Relaxed structures: Pm-3m CoAl(110) on R-3m KSmS2(10-14)

3 cells of CoAl(110) on 1 of KSmS2(10-14), with [1-10] along [1-210]; the film is strained by +3.3% and +2.9% in the plane and −1.0% along its normal. The learned potential PET-MAD placed the film on the substrate, for up to three pairs of terminations. DFT then relaxed up to 6 Å on each side of the interface, with the rest of the substrate held and the rest of the film rigid, and the same atoms of each slab alone.

The interface (18 Al, 18 Co, 7 K, 14 S and 7 Sm atoms), relaxed in r2SCAN+rVV10:
64
Lattice="4.1143 0 0 0 8.6984 0 0 0 44.8" pbc="T T F"
K 0.004 5.795 7.31
S 2.059 8.332 7.287
S 2.057 3.274 7.633
Sm 0 1.358 7.659
S 4.114 1.486 10.291
Sm 2.057 3.388 10.374
K 2.057 7.685 10.364
S 4.113 5.24 10.555
S 2.057 3.343 13.137
K 0 0.914 13.303
Sm 0 5.263 13.303
S 2.057 7.184 13.469
S 0 5.289 16.122
K 2.057 2.86 16.288
Sm 2.057 7.209 16.288
S 0 0.431 16.454
S 2.057 7.235 19.107
Sm 0 0.457 19.273
K 0 4.806 19.273
S 2.057 2.377 19.438
S 0.03 0.428 22.025
K 2.087 6.677 22.221
Sm 2.094 2.349 22.269
S 0.03 4.287 22.422
K 0.054 8.447 24.89
S 2.186 2.156 25.073
Sm 0.092 4.087 25.207
S 2.089 6.105 25.806
Co 2.53 1.956 27.469
Co 2.614 4.842 27.7
Co 2.58 7.592 27.709
Al 0.487 0.413 27.803
Al 0.505 6.237 27.768
Al 0.493 3.326 27.928
Al 2.538 0.429 29.622
Co 0.483 1.855 29.726
Al 2.54 3.325 29.666
Co 0.475 4.803 29.744
Al 2.535 6.233 29.698
Co 0.475 7.673 29.722
Co 2.544 1.87 31.633
Co 2.54 7.684 31.648
Al 0.485 0.419 31.675
Al 0.485 3.325 31.676
Co 2.539 4.774 31.652
Al 0.483 6.234 31.687
Al 2.541 0.426 33.626
Co 0.484 1.876 33.621
Al 2.541 3.326 33.626
Co 0.484 4.776 33.621
Al 2.541 6.225 33.626
Co 0.484 7.675 33.621
Al 0.482 0.426 35.598
Co 2.541 1.875 35.556
Al 0.482 3.326 35.598
Co 2.541 4.775 35.556
Al 0.482 6.225 35.598
Co 2.541 7.674 35.556
Co 0.484 1.874 37.465
Co 0.484 4.774 37.465
Co 0.484 7.673 37.465
Al 2.54 0.427 37.596
Al 2.54 3.326 37.596
Al 2.54 6.226 37.596

The strained slab of Pm-3m CoAl(110) alone (18 Al and 18 Co atoms), relaxed in r2SCAN+rVV10:
36
Lattice="4.1143 0 0 0 8.6984 0 0 0 23.04" pbc="T T F"
Al 0.509 0.404 6.555
Al 0.509 3.304 6.555
Al 0.509 6.203 6.555
Co 2.566 1.854 6.686
Co 2.566 4.754 6.686
Co 2.566 7.652 6.686
Al 2.566 0.404 8.563
Co 0.509 1.854 8.6
Al 2.566 3.304 8.563
Co 0.509 4.753 8.6
Al 2.566 6.203 8.563
Co 0.509 7.653 8.6
Al 0.509 0.404 10.535
Co 2.566 1.854 10.543
Al 0.509 3.304 10.535
Co 2.566 4.753 10.543
Al 0.509 6.203 10.535
Co 2.566 7.653 10.543
Al 2.565 0.404 12.506
Co 0.509 1.854 12.5
Al 2.565 3.303 12.506
Co 0.509 4.753 12.5
Al 2.565 6.203 12.506
Co 0.509 7.653 12.5
Co 2.566 1.853 14.436
Co 2.566 4.752 14.436
Co 2.566 7.652 14.436
Al 0.507 0.404 14.478
Al 0.507 3.303 14.478
Al 0.507 6.203 14.478
Co 0.508 1.852 16.345
Co 0.508 4.751 16.345
Co 0.508 7.651 16.345
Al 2.565 0.404 16.476
Al 2.565 3.304 16.476
Al 2.565 6.203 16.476
